Relaxed structures: I4/mmm Pt2Si(112) on F-43m SiGe(110)

3 cells of Pt2Si(112) on 3 of SiGe(110), with [1-31] along [1-1-2]; the film is strained by −0.7% and −4.1% in the plane and +2.7% along its normal. The learned potential PET-MAD placed the film on the substrate, for up to three pairs of terminations. DFT then relaxed up to 6 Å on each side of the interface, with the rest of the substrate held and the rest of the film rigid, and the same atoms of each slab alone.

The interface (36 Ge, 6 H, 36 Pt and 54 Si atoms), relaxed in r2SCAN+rVV10:
132
Lattice="3.9106 5.5305 0 -7.8213 5.5305 0 0 0 50.4" pbc="T T F"
H 0.014 0.519 7.607
H -1.949 3.64 7.578
H 1.962 3.64 7.578
H -3.897 6.05 7.607
H 0.014 6.05 7.607
H -1.949 9.171 7.578
Si 0.007 1.399 8.815
Ge -1.948 2.748 8.83
Si -3.903 6.929 8.815
Si 0.007 6.929 8.815
Ge -5.858 8.278 8.83
Ge -1.948 8.278 8.83
Si -5.86 4.153 10.749
Si -1.95 4.153 10.749
Si 1.961 4.153 10.749
Ge -7.814 5.533 10.75
Ge -3.903 5.533 10.75
Ge 0.007 5.533 10.75
Si 0.003 1.384 12.703
Ge -1.952 2.767 12.704
Si -3.908 6.914 12.703
Si 0.003 6.914 12.703
Ge -5.862 8.297 12.704
Ge -1.952 8.297 12.704
Ge 0 0 14.658
Si -5.866 4.148 14.658
Si -1.955 4.148 14.658
Si 1.955 4.148 14.658
Ge -3.911 5.53 14.658
Ge 0 5.531 14.658
Si 0 1.383 16.614
Ge -1.955 2.765 16.614
Ge 1.955 2.765 16.614
Si -3.911 6.913 16.614
Si 0 6.913 16.614
Ge -1.955 8.296 16.614
Ge 0 0 18.569
Si -5.866 4.148 18.569
Si -1.955 4.148 18.569
Si 1.955 4.148 18.569
Ge -3.911 5.53 18.569
Ge 0 5.531 18.569
Si 0 1.383 20.524
Ge -1.955 2.765 20.524
Ge 1.955 2.765 20.524
Si -3.911 6.913 20.524
Si 0 6.913 20.524
Ge -1.955 8.296 20.524
Ge 0 0 22.48
Si -5.866 4.148 22.48
Si -1.955 4.148 22.48
Si 1.955 4.148 22.48
Ge -3.911 5.53 22.48
Ge 0 5.531 22.48
Si 0 1.383 24.435
Ge -1.955 2.765 24.435
Ge 1.955 2.765 24.435
Si -3.911 6.913 24.435
Si 0 6.913 24.435
Ge -1.955 8.296 24.435
Si -1.986 4.14 26.433
Si 1.908 4.177 26.362
Ge -3.941 5.516 26.369
Ge -0.044 5.54 26.383
Ge 3.852 5.567 26.413
Si -2.009 9.714 26.369
Ge 1.867 2.753 28.257
Si -4.002 6.966 28.252
Si -0.062 7.011 28.267
Ge -2.029 8.302 28.283
Si -0.099 1.405 28.399
Ge -2.023 2.842 28.479
Ge -0.124 5.52 30.108
Si 1.845 4.159 30.187
Ge 3.846 5.486 30.301
Ge -4.091 5.712 30.263
Si -2.076 9.566 30.286
Si -2.178 4.248 30.462
Si 1.327 3.113 32.274
Si -0.056 6.889 32.334
Pt -4.515 7.255 32.287
Pt -1.985 8.292 32.341
Pt 0.588 0.892 32.49
Pt -3.267 3.616 32.513
Pt -0.668 4.503 32.5
Pt 1.909 5.541 32.472
Si -5.268 5.046 32.676
Si -3.333 7.725 34.408
Pt -5.283 9.076 34.446
Si -1.975 4.051 34.525
Si 3.191 5.892 34.498
Pt -1.351 6.416 34.496
Pt -0.019 2.675 34.564
Pt 1.23 7.268 34.579
Pt -2.668 10.029 34.632
Pt -3.953 5.414 34.655
Pt 0.579 0.821 36.631
Si 1.263 3.114 36.587
Pt -0.717 4.517 36.607
Pt 1.932 5.395 36.601
Si -0.049 6.802 36.596
Pt -4.593 7.284 36.615
Pt -2.022 8.171 36.626
Pt -3.278 3.558 36.652
Si -5.264 4.958 36.654
Pt -0.028 2.645 38.687
Si -2.001 4.025 38.703
Pt -3.972 5.4 38.686
Si 3.213 5.868 38.703
Pt -1.331 6.332 38.687
Pt 1.243 7.243 38.686
Si -3.304 7.712 38.703
Pt -5.275 9.087 38.686
Pt -2.635 10.019 38.687
Pt -3.281 3.531 40.73
Pt -0.694 4.447 40.731
Pt 1.933 5.375 40.73
Pt -7.212 6.29 40.731
Pt -4.585 7.218 40.73
Pt -1.998 8.133 40.731
Si 1.268 3.07 40.826
Si -5.25 4.913 40.826
Si -0.036 6.757 40.826
Pt -0.041 2.585 42.784
Pt -3.938 5.353 42.787
Pt -1.344 6.272 42.784
Pt 1.276 7.197 42.787
Pt -5.241 9.04 42.787
Pt -2.648 9.959 42.784
Si -1.989 3.968 42.866
Si 3.225 5.812 42.866
Si -3.292 7.655 42.866

The strained slab of I4/mmm Pt2Si(112) alone (36 Pt and 18 Si atoms), relaxed in r2SCAN+rVV10:
54
Lattice="3.9106 5.5305 0 -7.8213 5.5305 0 0 0 24" pbc="T T F"
Si 1.093 3.231 6.749
Si -5.425 5.075 6.749
Si -0.211 6.918 6.749
Pt 0.458 0.933 6.876
Pt -3.487 3.685 6.877
Pt -0.846 4.62 6.876
Pt 1.727 5.529 6.877
Pt -4.791 7.372 6.877
Pt -2.15 8.307 6.876
Si -2.164 4.15 8.837
Si 3.05 5.993 8.837
Si -3.468 7.837 8.838
Pt -0.197 2.771 8.908
Pt 2.386 3.686 8.908
Pt -4.132 5.529 8.908
Pt -1.5 6.457 8.908
Pt 1.082 7.373 8.908
Pt -2.804 10.145 8.908
Si 1.096 3.222 10.94
Si -5.422 5.065 10.94
Si -0.208 6.909 10.94
Pt 0.425 0.915 10.962
Pt -3.449 3.685 10.96
Pt -0.878 4.602 10.962
Pt 1.766 5.529 10.96
Pt -4.752 7.372 10.96
Pt -2.182 8.289 10.962
Pt -0.19 2.759 13.025
Pt 2.385 3.67 13.023
Si -2.163 4.138 13.04
Pt -4.133 5.513 13.023
Si 3.052 5.982 13.04
Pt -1.493 6.446 13.025
Pt 1.081 7.357 13.023
Si -3.466 7.825 13.04
Pt -2.797 10.133 13.025
Pt 0.447 0.873 15.069
Pt -3.443 3.645 15.067
Pt -0.856 4.56 15.069
Pt 1.771 5.489 15.067
Pt -4.747 7.332 15.067
Pt -2.16 8.247 15.069
Si 1.106 3.183 15.163
Si -5.412 5.027 15.163
Si -0.197 6.87 15.163
Pt -0.203 2.699 17.121
Pt 2.418 3.623 17.125
Pt -4.1 5.467 17.125
Pt -1.506 6.386 17.121
Pt 1.115 7.31 17.125
Pt -2.81 10.072 17.121
Si -2.15 4.082 17.204
Si 3.064 5.926 17.204
Si -3.454 7.769 17.204
